Relaxed structures from a DFT study of these cases:
- Sn on Ga's site with added H near the interface of amorphous Al2O3 on amorphous InGaZnO4
- Sn on Ga's site near the interface of amorphous Al2O3 on amorphous InGaZnO4

They can include metastable forms and reference structures, such as a clean host or a free molecule. Learned potentials proposed many of the starting structures, and made any amorphous part.

A periodic cell (Al52Ga20In20O158Zn20), relaxed in r2SCAN:
270
Lattice="11 0 0 0 11 0 0 0 25.6374" pbc="T T T"
O 7.578 9.47 0.238
O 0.275 9.906 0.248
Ga 8.294 3.729 0.312
In 2.574 3.942 0.501
Zn 6.914 0.232 0.671
Zn 3.543 0.533 0.68
O 5.719 7.176 0.663
Ga 5.7 5.292 1.081
O 8.986 5.303 1.08
In 3.594 7.512 1.075
O 1.4 7.708 1.127
In 9.415 9.079 1.069
O 5.851 3.213 1.184
In 10.96 6.13 1.156
O 3.845 5.382 1.319
O 3.087 2.193 1.647
O 9.067 2.641 1.619
Zn 10.972 2.877 1.636
O 3.357 9.803 1.601
O 0.402 0.958 1.751
Zn 1.48 9.632 1.833
O 0.936 4.445 2.172
O 5.835 0.276 2.356
O 9.659 7.515 2.533
O 8.822 10.558 2.526
Ga 5.827 2.102 2.584
O 6.425 5.545 2.866
Zn 8.47 5.779 2.937
Ga 10.395 0.289 3.124
O 4.356 7.694 3.081
Ga 2.874 2.014 3.443
Zn 8.882 2.842 3.529
O 0.425 9.707 3.489
In 4.31 9.876 3.488
O 1.088 6.698 3.672
O 7.178 2.074 3.848
O 4.625 2.678 3.903
Zn 5.03 4.691 3.984
Ga 1.347 4.859 3.956
Ga 10.765 7.952 3.957
O 2.94 0.357 4.182
O 9.394 4.534 4.236
Zn 2.912 7.103 4.23
In 7.434 10.91 4.19
In 6.096 7.327 4.298
O 1.665 2.997 4.375
O 10.123 1.445 4.53
O 3.235 5.179 4.547
O 6.063 9.39 4.473
O 7.98 6.898 5.036
Zn 1.618 10.16 5.021
O 2.978 8.812 5.091
Ga 5.766 2.424 5.51
O 6.221 4.232 5.543
O 8.786 10.087 5.603
Zn 0.135 2.927 5.66
O 10.718 8.12 5.75
O 0.866 4.906 5.875
O 6.635 0.903 5.98
In 8.37 4.988 5.965
O 5.089 6.813 6.11
In 2.799 4.046 6.334
In 9.814 0.537 6.636
O 4.165 2.383 6.588
Zn 0.369 6.546 6.738
In 8.759 8.23 6.66
O 0.881 10.749 6.722
In 3.903 8.297 6.899
Zn 2.747 0.918 7.029
O 9.738 2.646 7.046
O 1.524 2.55 7.181
O 4.151 10.407 7.229
Zn 5.765 5.416 7.318
O 9.499 6.26 7.373
O 1.812 7.662 7.614
In 6.46 10.812 7.692
O 7.484 4.478 7.802
O 7.059 8.772 7.793
Ga 0.856 9.268 7.863
O 4.013 4.57 8.021
O 8.498 0.421 8.317
In 8.11 2.584 8.538
Ga 4.41 2.662 8.529
O 10.164 8.923 8.504
O 6.101 1.941 8.611
In 0.305 3.083 8.819
Zn 8.627 5.532 9.021
O 4.204 8.339 9
O 3.316 1.166 9.05
Ga 3.897 10.243 9.123
O 5.91 6.087 9.333
O 1.973 9.775 9.324
O 10.992 1.118 9.461
In 6.31 8.145 9.641
O 9.506 3.841 9.655
Zn 2.286 7.71 9.657
O 5.683 10.483 9.699
Ga 4.359 5.257 9.797
O 1.742 3.995 10.026
Zn 1.687 0.536 10.086
Ga 10.029 7.937 10.094
O 8.383 7.053 10.207
In 9.407 0.157 10.34
O 4.489 3.449 10.324
O 0.556 6.984 10.429
Zn 6.072 1.299 10.521
O 7.992 1.683 10.62
O 3.32 6.429 10.775
Ga 2.897 3.063 11.248
O 9.765 9.364 11.285
O 2.181 1.443 11.674
In 9.194 2.975 11.725
In 1.205 5.367 11.663
O 5.898 8.646 11.684
O 3.351 9.354 11.819
Zn 7.635 6.327 11.961
Ga 4.286 7.563 11.981
O 5.192 1.228 12.204
O 0.01 3.656 12.283
O 8.119 4.58 12.426
Zn 4.999 10.331 12.359
O 10.086 1.009 12.497
O 2.887 4.309 12.572
O 5.707 6.454 12.745
Ga 0.891 1.238 12.959
Ga 9.745 8.927 13.1
O 8.274 7.772 13.219
Ga 2.251 9.084 13.302
Zn 4.424 5.028 13.418
O 0.496 8.264 13.422
O 3.216 7.355 13.484
Ga 5.912 2.03 13.655
O 7.781 2.169 13.724
O 0.521 5.612 13.657
Ga 6.502 8.156 13.658
O 1.48 10.734 13.853
O 5.86 3.824 13.969
O 6.132 9.985 14.028
Al 0.048 3.978 14.102
Al 7.713 4.072 14.068
O 0.849 2.399 14.338
O 9.496 9.978 14.576
Al 0.605 6.985 14.665
In 9.277 1.081 14.767
O 9.398 3.768 14.841
O 7.44 5.565 15.08
O 3.051 9.216 15.106
O 5.292 1.399 15.32
Al 3.605 7.495 15.337
O 5.675 7.571 15.333
O 4.081 5.674 15.366
O 10.164 7.242 15.621
Al 1.877 10.428 15.599
Al 6.132 10.838 15.585
O 1.938 6.753 15.745
O 3.036 3.355 15.808
Al 5.785 5.701 15.856
O 0.647 4.23 16.018
Al 9.784 8.987 16.048
Al 1.373 2.481 16.073
Al 2.437 5.019 16.069
Al 8.607 6.492 16.087
O 7.761 0.291 16.169
O 2.208 0.959 16.301
Al 4.574 2.718 16.38
O 8.159 8.252 16.386
O 0.427 9.661 16.373
O 10.487 1.847 16.484
Al 9.768 3.545 16.673
O 5.711 4.076 16.761
O 5.495 9.748 16.811
Al 6.479 8.213 16.943
O 8.035 2.79 17.229
O 8.916 5.126 17.207
O 3.91 7.651 17.311
O 6.647 6.358 17.4
Al 7.245 4.314 17.622
Al 7.851 1.119 17.738
O 2.698 10.153 17.741
O 2.481 5.182 17.846
O 4.274 1.9 17.906
Al 4.155 9.296 17.858
O 1.509 2.558 18.048
Al 2.609 1.028 18.14
Al 0.957 9.569 18.085
Al 2.692 6.849 18.337
O 10.295 3.494 18.495
Al 10.847 1.766 18.633
O 1.339 7.928 18.565
O 10.163 9.08 18.579
O 6.461 0.516 18.654
O 9.277 0.791 18.736
Al 1.135 4.277 18.659
O 6.712 8.483 18.727
O 0.827 0.191 18.837
O 0.102 5.725 18.918
Al 9.433 5.026 19.218
Al 7.184 6.775 19.16
O 7.449 4.71 19.341
O 8.921 6.814 19.342
Al 10.67 7.424 19.285
Al 5.093 1.5 19.463
O 4.528 9.333 19.646
Al 9.45 10.293 19.659
Al 6.356 9.959 19.793
O 3.311 0.889 19.892
O 3.434 6.718 19.946
O 0.419 1.91 20.447
O 1.874 4.215 20.35
O 5.929 6.372 20.359
O 5.96 2.787 20.456
O 7.966 10.159 20.518
Al 0.945 0.192 20.719
Al 4.822 7.75 20.74
Al 6.139 4.607 20.79
O 5.541 0.34 20.885
O 2.043 9.751 20.859
Al 3.733 10.468 20.946
O 9.751 4.69 20.951
O 0.083 7.469 21.016
Al 2.934 5.457 21.065
O 10.412 10.373 21.095
Al 1.284 2.976 21.483
O 6.178 8.759 21.476
O 4.364 4.563 21.649
Al 6.577 1.643 21.814
Al 0.038 5.767 21.814
Al 1.646 8.159 21.776
O 3.593 8.219 22.012
Al 7.572 9.595 22.143
O 8.246 2.323 22.25
O 1.805 6.263 22.158
O 7.174 4.838 22.308
Al 8.854 4.17 22.393
O 0.981 0.468 22.539
O 2.681 2.441 22.511
O 0.426 3.959 22.64
O 3.849 10.912 22.767
Al 4.132 3.356 22.923
Al 10.59 10.232 22.877
O 6.976 0.089 23.012
O 9.045 9.064 23
O 5.598 2.38 23.133
O 9.781 5.922 23.105
Al 2.454 0.839 23.313
O 0.755 8.852 23.281
O 5.02 6.428 23.626
Al 4.145 7.901 23.634
Al 6.574 5.747 23.715
Al 5.337 10.819 23.741
Al 9.278 7.449 23.77
Al 8.686 1.699 23.869
O 9.983 0.514 24.198
O 9.302 3.519 24.205
O 7.579 7.15 24.2
Al 0.088 3.925 24.332
O 5.362 9.114 24.259
O 4.056 3.466 24.694
O 2.833 8.052 24.769
O 2.136 0.525 24.976
Al 5.707 2.635 25.026
Al 1.046 8.39 25.014
O 6.691 4.592 25.102
O 5.186 0.799 25.233
O 7.492 1.936 25.185
O 0.999 5.136 25.21
O 10.267 7.657 25.237
Al 6.564 8.213 25.205
O 0.569 2.566 25.35
Al 0.43 0.736 25.511

A periodic cell (Al52Ga19HIn20O158SnZn20), relaxed in r2SCAN:
271
Lattice="11 0 0 0 11 0 0 0 25.6374" pbc="T T T"
O 7.577 9.48 0.222
O 0.287 9.923 0.246
Ga 8.309 3.765 0.313
In 2.58 3.957 0.489
Zn 6.957 0.253 0.693
Zn 3.56 0.547 0.693
O 5.721 7.183 0.666
In 9.418 9.099 1.048
Ga 5.701 5.298 1.084
O 8.972 5.346 1.093
In 3.592 7.518 1.083
O 1.401 7.726 1.14
O 5.856 3.236 1.173
In 10.955 6.154 1.166
O 3.846 5.39 1.315
O 3.098 2.212 1.646
O 9.109 2.679 1.597
Zn 0.014 2.906 1.649
O 3.352 9.82 1.611
O 0.419 0.981 1.742
Zn 1.475 9.65 1.844
O 0.949 4.498 2.168
O 5.826 0.303 2.357
O 8.794 10.623 2.439
O 9.648 7.561 2.537
Ga 5.806 2.136 2.579
O 6.407 5.553 2.874
Zn 8.46 5.833 2.955
Ga 10.366 0.318 3.081
O 4.31 7.693 3.092
Ga 2.851 2.045 3.443
Zn 8.869 2.898 3.496
O 0.402 9.747 3.489
In 4.273 9.888 3.506
O 1.041 6.728 3.719
O 7.179 2.116 3.812
O 4.603 2.716 3.892
Zn 5.007 4.719 4.004
Ga 1.349 4.883 3.967
Ga 10.73 8.007 3.977
In 7.371 10.93 4.107
O 2.919 0.39 4.192
O 9.389 4.568 4.244
Zn 2.865 7.133 4.245
O 1.604 3.02 4.316
In 6.054 7.325 4.298
O 6.035 9.382 4.442
O 10.1 1.484 4.476
O 3.218 5.208 4.587
O 7.957 6.918 4.996
Zn 1.595 10.201 5.035
O 2.959 8.845 5.104
O 8.765 10.076 5.447
Ga 5.719 2.457 5.498
Zn 0.129 2.978 5.635
O 6.213 4.248 5.558
O 10.684 8.193 5.779
O 6.499 0.875 5.872
O 0.875 4.935 5.895
In 8.313 5.005 5.951
O 5.092 6.806 6.143
In 2.807 4.156 6.445
In 9.743 0.568 6.469
O 4.128 2.446 6.582
In 8.682 8.278 6.612
Zn 0.326 6.571 6.707
O 0.793 10.775 6.713
In 3.898 8.303 6.903
Zn 2.707 0.974 7.009
O 9.728 2.659 7.006
O 1.501 2.577 7.124
O 4.104 10.445 7.216
O 9.455 6.32 7.308
Zn 5.765 5.449 7.422
O 1.76 7.689 7.57
In 6.318 10.878 7.643
O 6.971 8.857 7.713
O 7.507 4.514 7.835
Ga 0.743 9.263 7.823
O 8.399 0.452 8.101
O 4.067 4.593 8.14
In 8.108 2.598 8.503
Ga 4.383 2.674 8.525
O 6.077 1.918 8.552
O 10.077 8.976 8.599
In 0.268 2.972 8.77
O 3.191 1.218 9.023
Zn 8.806 5.568 8.988
O 4.208 8.347 8.981
Ga 3.76 10.257 9.089
O 1.907 9.755 9.264
O 6.036 6.142 9.425
O 10.83 1.116 9.613
O 9.541 3.843 9.636
Zn 2.24 7.655 9.568
In 6.384 8.318 9.643
O 5.453 10.545 9.803
O 1.708 3.837 9.988
In 9.22 10.841 10.013
Zn 1.513 0.428 10.123
Ga 4.541 5.236 10.102
O 0.512 6.825 10.3
O 8.478 6.994 10.296
Ga 10.096 7.961 10.271
O 4.565 3.335 10.351
Zn 6.101 1.353 10.515
O 8.028 1.646 10.51
O 3.14 6.358 10.685
O 7.768 9.635 10.855
Ga 2.916 2.936 11.134
Zn 7.151 5.765 11.309
O 10.438 9.504 11.283
In 1.215 5.258 11.54
O 2.243 1.315 11.652
In 9.203 2.853 11.655
O 5.791 8.373 11.748
O 3.316 9.242 11.723
O 5.29 5.716 11.914
Ga 4.235 7.348 11.922
Zn 4.956 10.245 11.931
O 5.291 1.09 12.238
O 0.039 3.392 12.317
O 8.153 4.533 12.335
O 2.792 4.123 12.523
Sn 7.683 8.658 12.679
O 10.21 0.84 12.777
Ga 0.96 1.503 12.92
Ga 10.746 9.919 13.071
Ga 2.463 9.015 13.327
Zn 4.314 4.802 13.434
O 0.727 8.303 13.447
O 0.48 5.572 13.513
O 3.395 7.301 13.518
Ga 5.961 1.973 13.653
O 7.83 2.133 13.678
O 1.399 10.719 13.807
O 5.895 3.771 13.94
Al 7.738 4.072 14.002
Al 0.072 3.97 14.114
O 6.215 9.918 14.146
O 0.979 2.468 14.403
H 5.848 9.05 14.463
O 9.491 9.953 14.456
Al 0.631 6.939 14.554
In 9.309 1.117 14.831
O 9.415 3.747 14.821
O 7.449 5.574 15.006
O 3.117 9.231 15.1
O 5.346 1.411 15.349
O 4.104 5.596 15.328
Al 3.693 7.456 15.36
O 5.603 7.554 15.445
O 10.143 7.181 15.454
Al 1.886 10.391 15.613
O 1.961 6.72 15.653
Al 6.181 10.891 15.701
Al 5.807 5.732 15.831
O 3.064 3.35 15.859
Al 9.794 8.917 15.86
O 0.651 4.257 16.027
Al 1.416 2.492 16.124
Al 2.458 5.021 16.077
Al 8.604 6.472 16.057
O 7.825 0.299 16.209
O 2.208 0.937 16.292
O 0.398 9.621 16.341
Al 4.614 2.735 16.407
O 8.199 8.244 16.35
O 10.522 1.864 16.5
Al 9.81 3.569 16.675
O 5.747 4.091 16.758
O 5.501 9.752 16.835
Al 6.506 8.198 16.914
O 8.071 2.804 17.229
O 8.962 5.131 17.182
O 3.864 7.629 17.337
O 6.746 6.329 17.387
Al 7.281 4.34 17.613
O 2.681 10.118 17.705
Al 7.896 1.147 17.778
O 4.292 1.879 17.907
O 2.479 5.189 17.851
Al 4.146 9.268 17.859
Al 2.619 0.998 18.14
O 1.538 2.558 18.057
Al 0.919 9.556 18.079
Al 2.676 6.843 18.378
O 10.327 3.504 18.506
O 6.489 0.521 18.646
O 1.327 7.922 18.567
Al 10.877 1.775 18.653
Al 1.152 4.28 18.684
O 6.734 8.473 18.703
O 10.19 9.09 18.663
O 0.851 0.194 18.83
O 9.308 0.816 18.775
O 0.125 5.726 18.965
Al 9.456 5.022 19.247
Al 7.212 6.776 19.155
O 7.489 4.695 19.344
Al 10.678 7.432 19.324
O 8.941 6.807 19.366
Al 5.108 1.485 19.466
O 4.541 9.317 19.639
Al 9.465 10.311 19.692
Al 6.372 9.943 19.783
O 3.326 0.86 19.885
O 3.436 6.715 19.972
O 5.938 6.358 20.329
O 1.902 4.211 20.365
O 0.453 1.913 20.451
O 5.975 2.776 20.457
O 7.971 10.163 20.523
Al 0.968 0.193 20.727
Al 4.838 7.737 20.743
Al 6.16 4.599 20.782
O 5.556 0.324 20.875
O 2.05 9.745 20.864
O 9.773 4.678 20.974
Al 3.749 10.446 20.956
Al 2.952 5.453 21.092
O 0.096 7.467 21.051
O 10.422 10.407 21.123
Al 1.31 2.974 21.499
O 6.202 8.738 21.462
O 4.39 4.562 21.651
Al 6.593 1.63 21.82
Al 0.06 5.763 21.838
Al 1.659 8.163 21.794
O 3.614 8.24 22.014
Al 7.581 9.591 22.146
O 1.829 6.268 22.181
O 8.258 2.324 22.262
O 7.184 4.846 22.303
Al 8.858 4.172 22.405
O 1.008 0.48 22.546
O 2.712 2.44 22.51
O 0.464 3.97 22.652
O 3.87 10.915 22.771
Al 4.157 3.356 22.925
Al 10.608 10.249 22.895
O 6.978 0.083 23.009
O 9.059 9.072 23.005
O 5.617 2.377 23.135
O 9.792 5.922 23.119
Al 2.481 0.844 23.32
O 0.773 8.868 23.293
O 5.027 6.434 23.614
Al 4.152 7.907 23.64
Al 6.582 5.756 23.71
Al 9.287 7.456 23.771
Al 5.35 10.822 23.758
Al 8.708 1.718 23.884
O 10.005 0.534 24.206
O 9.319 3.532 24.208
O 7.585 7.161 24.194
Al 0.104 3.947 24.339
O 5.367 9.116 24.26
O 4.074 3.477 24.691
O 2.839 8.053 24.776
O 2.159 0.535 24.982
Al 5.723 2.64 25.028
Al 1.056 8.402 25.024
O 6.708 4.606 25.096
O 5.203 0.807 25.243
O 7.508 1.946 25.192
O 1 5.166 25.213
O 10.275 7.671 25.237
Al 6.568 8.217 25.207
O 0.604 2.59 25.349
Al 0.454 0.757 25.514

A periodic cell (Al52Ga19HIn20O158SnZn20, charge +2), relaxed in r2SCAN:
271
Lattice="11 0 0 0 11 0 0 0 25.6374" pbc="T T T"
O 7.571 9.48 0.228
O 0.272 9.912 0.245
Ga 8.306 3.744 0.302
In 2.584 3.95 0.501
Zn 6.958 0.252 0.7
Zn 3.55 0.535 0.685
O 5.708 7.185 0.666
In 9.406 9.088 1.045
Ga 5.701 5.301 1.069
O 8.988 5.319 1.079
In 3.59 7.516 1.084
O 1.399 7.718 1.15
O 5.851 3.232 1.177
In 10.957 6.143 1.165
O 3.848 5.382 1.35
O 9.086 2.656 1.607
Zn 10.988 2.897 1.626
O 3.327 9.836 1.646
O 0.417 0.973 1.742
O 3.095 2.196 1.66
Zn 1.45 9.643 1.838
O 0.934 4.468 2.185
O 5.818 0.288 2.383
O 8.761 10.621 2.447
O 9.609 7.553 2.544
Ga 5.77 2.124 2.568
O 6.41 5.573 2.865
Zn 8.449 5.816 2.912
Ga 10.335 0.329 3.057
O 4.31 7.713 3.097
Ga 2.838 2.031 3.449
Zn 8.833 2.902 3.49
O 0.355 9.744 3.479
In 4.255 9.9 3.527
O 1 6.726 3.713
O 7.136 2.126 3.827
O 4.586 2.719 3.895
Zn 4.971 4.726 3.931
Ga 1.311 4.889 3.964
Ga 10.691 8.003 3.979
In 7.35 10.927 4.111
O 9.371 4.57 4.235
Zn 2.831 7.14 4.191
O 2.922 0.411 4.283
In 6.048 7.339 4.285
O 1.65 3.031 4.39
O 10.092 1.493 4.467
O 5.999 9.403 4.516
O 3.199 5.228 4.561
O 7.935 6.933 5.031
Zn 1.544 10.195 4.994
O 2.896 8.833 5.094
Ga 5.762 2.464 5.458
O 6.181 4.28 5.521
O 8.734 10.067 5.471
Zn 0.105 2.98 5.645
O 10.673 8.187 5.793
O 6.615 0.935 5.941
O 0.839 4.926 5.893
In 8.31 5.016 5.936
O 5.098 6.848 6.148
In 2.782 4.058 6.322
In 9.735 0.578 6.431
O 4.169 2.398 6.578
In 8.663 8.263 6.602
Zn 0.311 6.562 6.709
O 0.798 10.791 6.696
Zn 2.729 0.949 6.917
In 3.829 8.278 6.872
O 9.726 2.655 7.023
O 1.507 2.559 7.162
O 4.157 10.407 7.184
Zn 5.728 5.393 7.292
O 9.436 6.324 7.359
O 1.736 7.683 7.619
In 6.354 10.843 7.637
O 7.449 4.472 7.788
Ga 0.777 9.29 7.799
O 7.056 8.856 7.856
O 4.005 4.561 8.025
O 8.438 0.437 8.118
Ga 4.387 2.635 8.51
In 8.105 2.579 8.503
O 6.088 1.897 8.63
O 10.108 9.059 8.608
In 0.278 3.074 8.785
O 3.255 1.165 8.998
Zn 8.64 5.51 8.971
O 4.15 8.345 8.979
Ga 3.801 10.261 9.038
O 1.909 9.806 9.264
O 5.89 6.076 9.403
O 9.476 3.826 9.642
Zn 2.23 7.74 9.65
In 6.232 8.125 9.613
O 10.919 1.208 9.66
Ga 4.33 5.213 9.794
O 5.54 10.47 9.804
In 9.367 10.909 9.934
O 1.727 3.962 10.011
Zn 1.635 0.548 10.083
Ga 10.011 7.914 10.119
O 8.354 7.048 10.165
O 4.482 3.402 10.318
O 0.525 6.961 10.422
Zn 6.139 1.355 10.544
O 8.081 1.497 10.562
O 3.264 6.398 10.733
Ga 2.872 3.038 11.23
O 9.781 9.379 11.281
In 1.169 5.327 11.635
O 2.237 1.389 11.691
In 9.275 2.758 11.707
O 3.215 9.231 11.726
Zn 7.742 6.085 11.77
O 5.806 8.675 11.81
Zn 4.753 10.384 11.829
Ga 4.203 7.476 11.946
O 5.273 1.135 12.238
O 0.01 3.628 12.274
O 8.12 4.386 12.38
O 2.885 4.305 12.537
O 5.728 6.327 12.625
O 10.152 1.014 12.792
Ga 0.982 1.235 13.037
O 8.432 7.64 13.074
Ga 9.852 8.945 13.074
Ga 2.286 9.072 13.345
Zn 4.405 4.91 13.465
O 3.287 7.339 13.514
O 0.545 8.261 13.459
O 0.507 5.61 13.639
Sn 6.566 7.955 13.616
Ga 5.946 1.941 13.71
O 7.788 2.097 13.817
O 1.567 10.723 13.908
O 5.865 3.75 13.994
Al 0.07 3.967 14.089
Al 7.735 3.999 14.062
O 1.001 2.474 14.345
O 6.739 9.957 14.289
H 7.748 9.989 14.362
O 9.369 9.889 14.577
Al 0.603 6.955 14.684
In 9.385 1.099 14.825
O 9.423 3.764 14.849
O 7.426 5.594 15.012
O 3.124 9.196 15.115
O 5.348 1.332 15.39
O 4.111 5.646 15.38
Al 3.608 7.463 15.375
O 5.644 7.556 15.353
O 1.955 6.732 15.737
O 10.175 7.227 15.654
Al 1.966 10.413 15.668
O 3.086 3.359 15.845
Al 6.269 10.888 15.832
Al 5.797 5.626 15.907
Al 1.419 2.491 16.098
O 0.669 4.241 16.051
Al 2.451 5.007 16.102
Al 8.621 6.453 16.086
Al 9.785 8.965 16.112
O 7.922 0.261 16.305
O 2.261 0.975 16.319
O 8.132 8.205 16.346
O 0.435 9.673 16.346
Al 4.598 2.684 16.417
O 10.553 1.857 16.483
Al 9.825 3.551 16.689
O 5.767 4.022 16.78
O 5.513 9.7 16.842
Al 6.491 8.169 17.003
O 8.912 5.101 17.196
O 8.093 2.767 17.264
O 3.926 7.626 17.326
O 6.642 6.333 17.405
Al 7.285 4.263 17.67
O 2.705 10.125 17.681
Al 7.935 1.133 17.847
O 4.302 1.877 17.935
O 2.514 5.183 17.868
Al 4.157 9.271 17.887
O 1.546 2.562 18.074
Al 0.957 9.57 18.07
Al 2.63 1.021 18.165
Al 2.704 6.844 18.375
O 10.327 3.492 18.513
O 10.151 9.079 18.523
O 6.49 0.498 18.644
O 1.348 7.935 18.556
Al 10.903 1.776 18.694
Al 1.166 4.28 18.681
O 0.875 0.185 18.84
O 9.347 0.81 18.822
O 6.752 8.453 18.754
O 0.124 5.724 18.899
Al 9.47 5.018 19.245
Al 7.208 6.739 19.195
O 8.947 6.803 19.334
Al 10.691 7.415 19.282
O 7.479 4.708 19.366
Al 5.115 1.476 19.49
O 4.549 9.313 19.65
Al 9.48 10.271 19.679
Al 6.381 9.929 19.823
O 3.337 0.851 19.901
O 3.443 6.721 19.976
O 1.886 4.225 20.371
O 5.937 6.351 20.372
O 0.466 1.897 20.471
O 5.985 2.772 20.462
O 7.994 10.151 20.531
Al 0.985 0.174 20.737
Al 6.142 4.59 20.819
Al 4.843 7.735 20.769
O 5.573 0.321 20.888
O 2.068 9.732 20.86
O 9.781 4.686 20.967
O 0.11 7.455 21.008
Al 3.758 10.437 20.976
Al 2.951 5.457 21.097
O 10.459 10.333 21.093
Al 1.308 2.981 21.507
O 6.207 8.75 21.473
O 4.38 4.55 21.66
Al 6.601 1.633 21.834
Al 0.064 5.767 21.839
Al 1.663 8.156 21.788
O 3.619 8.241 22.024
O 1.829 6.273 22.186
Al 7.592 9.594 22.162
O 8.264 2.324 22.259
O 7.189 4.837 22.317
Al 8.869 4.173 22.407
O 2.699 2.433 22.521
O 1.004 0.449 22.55
O 0.457 3.973 22.655
O 3.875 10.917 22.779
Al 4.145 3.347 22.938
Al 10.61 10.223 22.887
O 6.991 0.088 23.024
O 9.066 9.065 23.011
O 5.611 2.373 23.142
O 9.792 5.923 23.114
Al 2.474 0.833 23.324
O 0.769 8.84 23.288
O 5.027 6.433 23.617
Al 6.583 5.755 23.716
Al 4.151 7.906 23.651
Al 9.286 7.448 23.78
Al 5.355 10.825 23.767
Al 8.705 1.705 23.879
O 10.003 0.522 24.199
O 9.321 3.526 24.21
O 7.584 7.159 24.203
Al 0.105 3.94 24.344
O 5.365 9.118 24.264
O 4.069 3.47 24.703
O 2.839 8.056 24.788
O 2.15 0.521 24.985
Al 5.721 2.635 25.032
Al 1.051 8.391 25.023
O 6.703 4.606 25.104
O 7.507 1.947 25.192
O 1.009 5.152 25.226
O 10.275 7.656 25.246
Al 6.564 8.217 25.209
O 5.205 0.803 25.259
O 0.597 2.578 25.35
Al 0.443 0.745 25.503
